Relaxed point defects in Na3K3Zn2Be4P6 (C2/m)

Each is one defect in a periodic cell, named by the atoms that it adds and removes. Nearby atoms may have rearranged, and its site needn't be the most stable one. Unless it was free, the lattice is the bulk crystal's, which may come from another functional.

Na in place of one Be atom (Be11K9Na10P18Zn6, charge -1), relaxed in r2SCAN:
54
Lattice="9.91 -5.7221 0.008 9.91 5.7221 0.008 6.5978 0 9.4878" pbc="T T T"
Na 3.335 -1.907 0.047
Na 13.162 0.253 0.029
Na 9.908 1.908 0.035
Na 6.878 3.793 0.02
Na 6.607 -3.763 0.061
Na 9.917 -1.949 0.083
Na 6.576 0.026 0.071
Na 19.79 -0.004 0.054
Na 14.309 -2.019 1.28
P 8.723 -0.024 2.009
Be 7.695 -1.906 2.129
P 2.067 0.007 2.149
Zn 11.008 -0.013 2.141
P 15.342 0.192 2.085
Be 14.359 1.998 2.148
Be 10.894 -3.822 2.213
P 8.819 -3.713 2.242
P 5.558 -1.948 2.165
Zn 17.596 0.02 2.154
Zn 4.43 0.051 2.193
Be 7.764 1.818 2.199
P 12.186 2.042 2.214
P 8.877 3.707 2.198
Be 11.01 3.814 2.153
P 11.959 -2.066 2.319
P 5.736 1.888 2.483
K 13.275 -0.106 4.595
K 13.249 -3.772 4.678
K 9.862 -1.895 4.746
K 16.479 -1.833 4.695
K 16.476 1.898 4.721
K 6.668 -0.076 4.758
K 19.828 -0.001 4.762
K 9.917 1.909 4.76
K 13.203 3.848 4.752
Be 15.403 -3.813 7.341
P 17.545 -3.716 7.314
P 14.232 -2.038 7.334
Be 12.109 -1.905 7.341
Zn 8.784 -0.031 7.345
P 11.118 -0.003 7.328
P 17.727 0.001 7.322
P 24.341 -0.009 7.337
Be 18.711 1.909 7.337
P 14.24 2.004 7.288
P 20.851 2.012 7.31
P 17.533 3.676 7.32
Be 15.411 3.809 7.332
Be 18.706 -1.9 7.423
Zn 15.393 -0.021 7.378
Be 12.1 1.905 7.409
P 20.837 -2.039 7.543
Zn 22.013 -0.007 7.457
Na 9.632 1.725 9.469

Be in place of one P atom (Be13K9Na9P17Zn6, charge +1), relaxed in r2SCAN:
54
Lattice="9.91 -5.7221 0.008 9.91 5.7221 0.008 6.5978 0 9.4878" pbc="T T T"
Na 3.34 -1.885 0.017
Be 14.283 -1.719 1.993
Be 7.901 1.958 2.014
Be 11.01 -3.847 2.126
P 12.191 -2.053 2.13
P 5.554 -2.033 2.148
Be 7.683 -1.931 2.125
P 2.071 -0.023 2.135
P 8.647 -0.012 2.111
Zn 11.024 0.017 2.11
Zn 17.64 0.048 2.132
Be 14.3 1.923 2.145
Be 11.025 3.81 2.141
P 8.892 -3.676 2.174
P 15.316 0.038 2.205
Be 5.45 1.904 2.175
P 12.17 2.015 2.181
P 8.877 3.746 2.213
Zn 4.403 -0.016 2.391
K 13.124 -3.835 4.802
K 9.905 -1.896 4.769
K 16.498 -1.916 4.76
K 6.628 -0.062 4.797
K 13.202 -0.001 4.775
K 19.819 -0.004 4.779
K 9.908 1.894 4.777
K 16.498 1.899 4.774
K 13.194 3.802 4.813
Be 15.406 -3.818 7.347
P 17.55 -3.719 7.307
P 14.231 -2.037 7.302
P 17.722 0.002 7.333
Be 18.713 1.917 7.348
P 20.852 2.01 7.335
P 17.535 3.69 7.315
P 20.833 -2.033 7.354
Be 12.1 -1.904 7.357
Be 18.705 -1.902 7.355
Zn 8.792 -0.019 7.361
P 11.118 0.003 7.365
Zn 15.397 -0.015 7.367
Zn 22.003 -0.014 7.391
P 24.327 -0.003 7.395
Be 12.105 1.913 7.391
P 14.247 2.004 7.361
Be 15.403 3.817 7.375
Na 19.731 -3.831 9.438
Na 16.5 -1.953 9.44
Na 13.206 -0.087 9.449
Na 19.795 0.071 9.422
Na 16.556 1.936 9.421
Na 13.199 -3.79 9.457
Na 6.607 -0.002 9.456
Na 13.214 3.82 9.489

Be in place of one P atom (Be13K9Na9P17Zn6, charge +3), relaxed in r2SCAN:
54
Lattice="9.91 -5.7221 0.008 9.91 5.7221 0.008 6.5978 0 9.4878" pbc="T T T"
Be 5.551 1.934 1.977
Be 10.958 -3.827 2.14
Be 7.726 -1.961 2.14
Be 14.103 -1.614 2.09
Zn 4.272 -0.232 2.051
Zn 11.04 0.048 2.099
Zn 17.643 0.041 2.123
Be 8.069 1.873 2.084
Be 14.272 1.917 2.127
Be 11.039 3.787 2.123
P 8.875 -3.702 2.183
P 5.61 -2.03 2.179
P 12.113 -2.046 2.179
P 8.684 -0.068 2.159
P 2.044 0.026 2.153
P 15.331 0.019 2.158
P 12.181 2.03 2.166
P 8.868 3.75 2.169
K 13.14 -3.837 4.812
K 9.907 -1.89 4.807
K 16.532 -1.87 4.802
K 6.631 -0.059 4.814
K 19.816 -0.015 4.815
K 16.499 1.88 4.812
K 13.177 0.04 4.865
K 9.951 1.903 4.859
K 13.191 3.778 4.857
Be 15.41 -3.806 7.307
P 17.551 -3.712 7.296
P 14.239 -2.025 7.279
P 17.729 -0.002 7.335
P 24.337 0.003 7.328
Be 18.712 1.91 7.32
P 20.855 2.009 7.305
P 17.543 3.696 7.3
P 20.848 -2.023 7.436
Be 12.106 -1.908 7.368
Be 18.714 -1.9 7.371
Zn 8.792 -0.011 7.367
Zn 15.412 -0.009 7.364
Zn 22.01 -0.001 7.368
P 14.25 2.007 7.434
Be 15.417 3.818 7.365
P 11.117 -0.002 7.49
Be 12.106 1.914 7.483
Na 13.219 -3.792 9.391
Na 19.642 -3.8 9.394
Na 16.489 -1.955 9.397
Na 23.19 -1.789 9.391
Na 13.295 -0.152 9.385
Na 6.592 0.026 9.389
Na 19.808 0.063 9.359
Na 16.56 1.933 9.356
Na 19.763 3.73 9.353

Be in place of one P atom (Be13K9Na9P17Zn6, charge -3), loosely relaxed in r2SCAN:
54
Lattice="9.91 -5.7221 0.008 9.91 5.7221 0.008 6.5978 0 9.4878" pbc="T T T"
Na 6.617 -3.768 0.021
Na 13.196 -0.011 0.037
Na 9.943 1.974 0.024
Na 6.63 3.766 0.036
Na 13.161 -3.856 0.131
Na 9.941 -2.002 0.051
Na 3.281 -1.838 0.121
Na 0.1 0.005 0.124
Na 6.493 -0.018 0.071
P 5.579 -2.032 2.12
P 8.679 -0.016 2.121
Zn 11.021 -0.004 2.138
P 15.306 -0.004 2.148
Zn 17.649 -0.001 2.136
Be 7.693 1.915 2.124
Be 14.314 1.9 2.125
P 8.858 3.666 2.115
Be 11.033 -3.816 2.23
P 8.872 -3.676 2.236
P 12.178 -1.993 2.191
Be 7.681 -1.942 2.15
Be 14.331 -1.918 2.167
Be 2.06 -0.029 2.21
Zn 4.248 0.044 2.21
P 5.607 2.048 2.215
P 12.167 1.987 2.162
Be 11.014 3.814 2.168
K 13.212 -3.815 4.72
K 9.933 -1.924 4.715
K 16.534 -1.865 4.717
K 6.539 0.005 4.667
K 13.24 0.002 4.704
K 19.836 -0.028 4.685
K 9.922 1.941 4.689
K 16.491 1.888 4.707
K 13.199 3.82 4.676
P 17.549 -3.7 7.248
P 11.137 0.003 7.22
P 17.531 3.692 7.213
Be 15.417 -3.804 7.328
P 14.239 -2.024 7.315
Be 12.109 -1.892 7.328
P 17.732 0.009 7.321
Be 12.106 1.909 7.33
Be 18.717 1.924 7.335
P 14.251 2.016 7.303
Be 15.413 3.832 7.327
P 20.836 -2.041 7.378
Be 18.711 -1.902 7.352
Zn 8.799 -0.005 7.402
Zn 15.401 -0.005 7.389
Zn 22.009 -0.011 7.398
P 24.342 0.01 7.395
P 20.857 2.017 7.368

Be in place of one P atom (Be13K9Na9P17Zn6, charge +2, atomic moments summing to 0.5 μB), loosely relaxed in r2SCAN:
54
Lattice="9.91 -5.7221 0.008 9.91 5.7221 0.008 6.5978 0 9.4878" pbc="T T T"
Zn 4.337 -0.105 2.004
Be 5.544 1.855 2.021
Be 10.981 -3.842 2.147
Be 7.697 -1.938 2.144
Be 14.171 -1.655 2.121
Zn 11.025 0.038 2.107
P 15.325 0.024 2.147
Zn 17.649 0.041 2.129
Be 7.973 1.933 2.13
Be 14.29 1.922 2.136
Be 11.037 3.805 2.136
P 8.88 -3.683 2.183
P 12.147 -2.05 2.187
P 5.572 -2.03 2.177
P 2.061 -0.005 2.157
P 8.659 -0.031 2.16
P 12.179 2.021 2.17
P 8.893 3.75 2.172
K 13.156 -3.852 4.789
K 9.905 -1.894 4.786
K 16.528 -1.882 4.767
K 6.612 -0.055 4.79
K 13.189 0.041 4.827
K 19.82 -0.015 4.797
K 9.948 1.906 4.827
K 16.498 1.884 4.789
K 13.202 3.803 4.798
Be 15.413 -3.809 7.322
P 17.554 -3.715 7.301
P 14.235 -2.032 7.282
Be 12.101 -1.91 7.346
P 17.725 -0.003 7.34
P 24.335 0.003 7.337
Be 18.712 1.907 7.329
P 20.856 2.002 7.306
P 17.537 3.689 7.3
P 20.845 -2.034 7.413
Be 18.712 -1.902 7.369
Zn 8.791 -0.018 7.356
P 11.116 -0.006 7.411
Zn 15.406 -0.013 7.365
Zn 22.009 -0.013 7.373
Be 12.107 1.907 7.439
P 14.248 2.006 7.398
Be 15.411 3.818 7.359
Na 13.203 -3.785 9.423
Na 19.684 -3.821 9.427
Na 16.494 -1.953 9.426
Na 23.181 -1.83 9.435
Na 13.254 -0.132 9.408
Na 6.608 0.012 9.421
Na 19.805 0.048 9.398
Na 16.538 1.946 9.401
Na 19.777 3.742 9.395

Zn in place of one P atom (Be12K9Na9P17Zn7, charge +1), relaxed in r2SCAN:
54
Lattice="9.91 -5.7221 0.008 9.91 5.7221 0.008 6.5978 0 9.4878" pbc="T T T"
Na 3.34 -1.885 0.003
Be 14.197 -1.669 1.994
Be 7.962 1.936 1.969
Be 10.987 -3.847 2.114
P 5.566 -2.034 2.126
P 12.152 -2.048 2.116
Be 7.686 -1.941 2.119
P 2.053 -0.011 2.098
P 8.655 -0.029 2.108
Zn 11.018 0.025 2.116
Zn 17.636 0.033 2.132
Be 14.297 1.922 2.147
Be 11.027 3.808 2.138
P 8.879 -3.688 2.173
P 15.315 0.028 2.234
Zn 5.537 1.946 2.198
P 12.175 2.017 2.179
P 8.884 3.746 2.228
Zn 4.336 -0.101 2.49
K 13.113 -3.822 4.825
K 9.899 -1.9 4.771
K 16.5 -1.919 4.791
K 6.633 -0.07 4.829
K 13.198 -0.001 4.784
K 19.826 0.001 4.777
K 9.898 1.889 4.775
K 16.502 1.905 4.775
K 13.185 3.797 4.84
P 17.549 -3.718 7.319
P 14.233 -2.034 7.315
P 20.835 -2.029 7.335
P 17.727 0.005 7.328
Be 18.715 1.92 7.342
P 14.252 2.001 7.339
P 20.852 2.012 7.337
P 17.54 3.694 7.316
Be 15.405 -3.819 7.358
Be 12.103 -1.902 7.361
Be 18.708 -1.903 7.353
Zn 8.798 -0.014 7.368
P 11.122 0.005 7.357
Zn 15.402 -0.013 7.364
Zn 22.004 -0.011 7.391
P 24.327 -0.005 7.418
Be 12.108 1.915 7.385
Be 15.407 3.815 7.375
Na 13.208 -3.794 9.449
Na 19.748 -3.816 9.424
Na 16.493 -1.95 9.436
Na 13.211 -0.073 9.43
Na 6.599 0.002 9.445
Na 19.793 0.079 9.403
Na 16.583 1.935 9.397
Na 13.223 3.817 9.451

P in place of one Be atom (Be31K24Na24P49Zn16, charge +1), relaxed in r2SCAN:
144
Lattice="0.0088 -11.4442 -9.4825 -0.0088 -11.4442 9.4825 -13.2045 0 -9.4932" pbc="T T T"
P -11.13 -11.463 -16.793
K -9.903 -13.348 -14.21
K -6.593 -11.451 -14.197
K -9.925 -9.564 -14.14
P -8.865 -15.152 -11.658
P -12.167 -13.463 -11.653
P -5.557 -13.461 -11.663
P -11.982 -17.17 -11.643
Be -11.005 -15.265 -11.628
Be -7.699 -13.358 -11.622
Zn -11.008 -11.449 -11.593
P -8.677 -11.45 -11.62
Zn -4.392 -11.449 -11.597
Be -7.699 -9.544 -11.591
P -12.169 -9.43 -11.642
P -5.557 -9.435 -11.632
P -8.86 -7.741 -11.603
Be -11 -7.637 -11.593
P -11.98 -5.726 -11.618
Na -9.908 -17.176 -9.552
Na -6.581 -15.208 -9.543
Na -9.913 -13.38 -9.499
Na -3.294 -13.375 -9.488
Na -6.594 -11.448 -9.486
Na -9.903 -9.52 -9.474
Na -3.297 -9.518 -9.486
Na -6.597 -7.662 -9.475
Na -9.9 -5.73 -9.474
P -7.806 -17.149 -7.453
Be -12.09 -21.024 -7.351
P -10.974 -19.175 -7.425
Zn -5.458 -17.19 -7.359
Zn -12.11 -17.122 -7.364
Be -5.503 -13.359 -7.352
Zn -8.806 -11.46 -7.366
Zn -2.185 -11.451 -7.361
Zn -12.104 -5.73 -7.364
Zn -5.491 -5.725 -7.363
Be -2.198 -15.271 -7.347
Be -8.848 -15.248 -7.346
P -4.349 -15.158 -7.32
P -10.952 -15.141 -7.278
P -7.64 -13.491 -7.331
P -1.037 -13.471 -7.307
Be -12.119 -13.335 -7.342
P -4.518 -11.454 -7.33
P -11.132 -11.446 -7.339
Be -12.106 -9.532 -7.35
Be -5.494 -9.541 -7.344
P -7.634 -9.445 -7.309
P -1.006 -9.426 -7.319
P -10.938 -7.743 -7.311
P -4.323 -7.745 -7.313
Be -8.8 -7.635 -7.345
Be -2.185 -7.638 -7.349
P -7.819 -5.722 -7.332
Be -8.807 -3.811 -7.346
P -10.941 -3.714 -7.316
Be -12.114 -1.931 -7.344
P -8.8 -19.073 -6.83
K -6.577 -19.082 -4.656
K -3.292 -17.17 -4.723
K -9.907 -17.134 -4.659
K -6.602 -15.275 -4.721
K 0.004 -15.277 -4.735
K -9.91 -13.333 -4.727
K -3.299 -13.349 -4.739
K -6.603 -11.45 -4.743
K -0.004 -11.456 -4.719
K -3.293 -9.555 -4.741
K -9.903 -9.55 -4.746
K -13.206 -7.622 -4.745
K -6.602 -7.621 -4.746
K -0.003 -7.62 -4.709
K -9.903 -5.728 -4.745
K -3.299 -5.724 -4.741
K -6.602 -3.833 -4.745
P -2.262 -19.186 -2.165
P -8.871 -15.153 -2.163
P -2.267 -15.151 -2.166
P -12.174 -13.464 -2.166
P -5.566 -13.463 -2.172
P -8.685 -11.45 -2.154
P -12.175 -9.434 -2.18
P -5.565 -9.434 -2.185
P -8.869 -7.74 -2.166
P -2.263 -7.74 -2.165
P -5.376 -5.727 -2.155
P -2.266 -3.709 -2.165
Be -1.101 -20.991 -2.132
Be -4.4 -19.084 -2.122
Zn -7.706 -17.17 -2.094
P -5.377 -17.171 -2.139
Zn -1.105 -17.166 -2.121
Be -11.013 -15.265 -2.128
Be -4.404 -15.265 -2.132
Be -7.707 -13.361 -2.14
Be -1.101 -13.359 -2.131
Zn -11.014 -11.45 -2.128
Zn -4.399 -11.448 -2.13
P -2.075 -11.448 -2.141
Be -7.705 -9.546 -2.147
Be -1.102 -9.542 -2.126
Be -11.013 -7.638 -2.145
Be -4.4 -7.64 -2.146
Zn -7.704 -5.721 -2.131
Zn -1.103 -5.724 -2.113
Be -4.401 -3.819 -2.142
Be -1.1 -1.916 -2.128
Na -0.04 -19.103 -0.054
Na -6.589 -11.476 -0.061
Na -9.908 -9.525 -0.064
Na -6.608 -7.66 -0.069
Na -3.307 -17.171 -0.008
Na -6.603 -15.231 -0.003
Na -0.01 -15.229 -0.017
Na -9.917 -13.397 -0.023
Na -3.302 -13.375 -0.007
Na -0.003 -11.442 0.004
Na -3.299 -9.517 -0.012
Na -0.002 -7.652 0.011
Na -3.296 -5.73 -0.019
Na 0.001 -3.801 0.004
Na 0 -0.015 -0.01
P -1.22 -17.179 2.146
Be -2.196 -15.249 2.136
Be -5.503 -13.342 2.133
Zn -8.848 -11.479 2.119
P -4.555 -11.429 2.142
Zn -2.215 -11.434 2.123
P -7.643 -9.468 2.059
Be -5.486 -9.504 2.139
Be -2.193 -7.63 2.149
P -4.337 -15.148 2.165
P -7.639 -13.453 2.167
P -1.048 -13.454 2.171
P -1.043 -9.43 2.175
P -4.336 -7.744 2.206
P -1.229 -5.728 2.15
K -3.307 -13.34 4.747
K -0.008 -11.444 4.749
K -0.014 -15.263 4.764
K -3.301 -9.556 4.76
P -2.084 -11.451 7.343

One K vacancy (Be32K23Na24P48Zn16, charge -1), relaxed in r2SCAN:
143
Lattice="0.0088 -11.4442 -9.4825 -0.0088 -11.4442 9.4825 -13.2045 0 -9.4932" pbc="T T T"
P -11.13 -11.444 -16.913
K -10.049 -13.259 -14.223
K -6.625 -11.444 -14.233
K -10.05 -9.629 -14.224
P -8.864 -15.144 -11.67
P -5.565 -13.459 -11.66
P -5.564 -9.428 -11.661
P -8.865 -7.744 -11.668
P -11.977 -17.162 -11.642
Be -11.004 -15.255 -11.598
P -12.163 -13.469 -11.551
Be -7.709 -13.347 -11.635
Zn -11.044 -11.444 -11.587
P -8.695 -11.444 -11.642
Zn -4.401 -11.444 -11.62
Be -7.709 -9.547 -11.634
Be -11.004 -7.639 -11.598
P -11.977 -5.725 -11.641
P -12.163 -9.419 -11.55
Na -13.203 -19.09 -9.515
Na -9.9 -17.174 -9.483
Na -6.597 -15.223 -9.487
Na -9.909 -13.373 -9.485
Na -3.286 -13.373 -9.492
Na -13.197 -11.444 -9.462
Na -6.598 -11.444 -9.488
Na -9.91 -9.516 -9.483
Na -3.287 -9.515 -9.491
Na -6.598 -7.665 -9.488
Na -9.9 -5.714 -9.483
Na -13.202 -3.799 -9.514
Be -12.121 -20.996 -7.393
Zn -12.104 -17.178 -7.357
Zn -5.498 -17.16 -7.36
Be -2.191 -15.249 -7.378
P -1.033 -13.469 -7.426
Zn -8.795 -11.444 -7.356
Zn -2.152 -11.443 -7.389
P -1.033 -9.418 -7.425
Be -2.192 -7.633 -7.378
Zn -12.104 -5.71 -7.355
Zn -5.498 -5.727 -7.36
Be -12.121 -1.887 -7.392
P -10.944 -19.193 -7.319
Be -8.808 -19.078 -7.342
P -7.827 -17.169 -7.333
Be -8.799 -15.255 -7.342
P -10.938 -15.157 -7.306
P -4.331 -15.144 -7.307
P -7.631 -13.46 -7.315
Be -12.103 -13.354 -7.338
Be -5.487 -13.341 -7.341
P -11.126 -11.444 -7.322
P -4.501 -11.444 -7.334
Be -12.103 -9.528 -7.337
Be -5.486 -9.541 -7.341
P -7.631 -9.429 -7.315
P -10.938 -7.732 -7.304
P -4.332 -7.743 -7.306
Be -8.799 -7.627 -7.342
P -7.827 -5.72 -7.334
Be -8.807 -3.804 -7.342
P -10.944 -3.696 -7.318
K -3.146 -13.259 -4.751
K -3.146 -9.629 -4.753
K -6.623 -19.07 -4.744
K -9.909 -17.188 -4.744
K -3.296 -17.144 -4.749
K -6.582 -15.262 -4.749
K 0.005 -15.095 -4.742
K -9.896 -13.344 -4.747
K -6.571 -11.444 -4.742
K -9.895 -9.544 -4.749
K 0.003 -7.793 -4.741
K -6.582 -7.626 -4.747
K -9.908 -5.7 -4.744
K -3.296 -5.744 -4.749
K -6.622 -3.818 -4.746
Be -1.102 -20.978 -2.155
P -2.267 -19.175 -2.187
Be -4.406 -19.077 -2.151
P -5.378 -17.164 -2.16
Be -11.007 -15.264 -2.156
Be -4.397 -15.255 -2.151
P -8.866 -15.152 -2.177
P -2.261 -15.139 -2.174
P -12.173 -13.464 -2.202
P -5.559 -13.456 -2.18
Be -7.7 -13.356 -2.15
P -8.675 -11.444 -2.168
P -12.174 -9.424 -2.203
P -5.56 -9.432 -2.179
P -8.866 -7.736 -2.177
P -2.261 -7.748 -2.175
Be -11.008 -7.63 -2.157
Be -4.397 -7.639 -2.151
P -5.378 -5.724 -2.159
Be -4.405 -3.817 -2.151
P -2.267 -3.712 -2.189
Be -1.102 -1.916 -2.156
Zn -7.707 -17.172 -2.133
Zn -1.1 -17.154 -2.136
Be -1.083 -13.337 -2.101
Zn -11.008 -11.444 -2.145
Zn -4.386 -11.444 -2.106
P -2.066 -11.444 -2.062
Be -1.083 -9.557 -2.101
Be -7.699 -9.538 -2.149
Zn -7.706 -5.716 -2.133
Zn -1.1 -5.734 -2.138
Na -3.305 -17.159 -0.01
Na -6.607 -15.227 -0.005
Na -0.002 -15.242 0.022
Na -9.92 -13.373 -0.013
Na -3.294 -13.372 0.002
Na -6.607 -11.444 -0.005
Na -9.919 -9.516 -0.013
Na -3.294 -9.515 0.003
Na -6.607 -7.661 -0.006
Na -0.003 -7.645 0.021
Na -3.305 -5.73 -0.01
P -1.227 -17.17 2.148
Be -2.205 -15.258 2.146
Be -5.514 -13.35 2.139
Zn -8.827 -11.444 2.096
Zn -2.206 -11.444 2.135
Be -5.514 -9.532 2.139
Be -2.206 -7.624 2.145
P -1.227 -5.719 2.148
P -4.347 -15.152 2.166
P -7.654 -13.456 2.169
P -1.04 -13.464 2.193
P -4.538 -11.444 2.157
P -7.654 -9.432 2.169
P -1.04 -9.424 2.192
P -4.348 -7.736 2.167
K -0.004 -15.305 4.74
K -3.318 -13.344 4.738
K -0.004 -11.444 4.741
K -3.317 -9.544 4.737
K -0.005 -7.583 4.743
P -2.087 -11.444 7.312
Na -0.016 -11.444 9.452
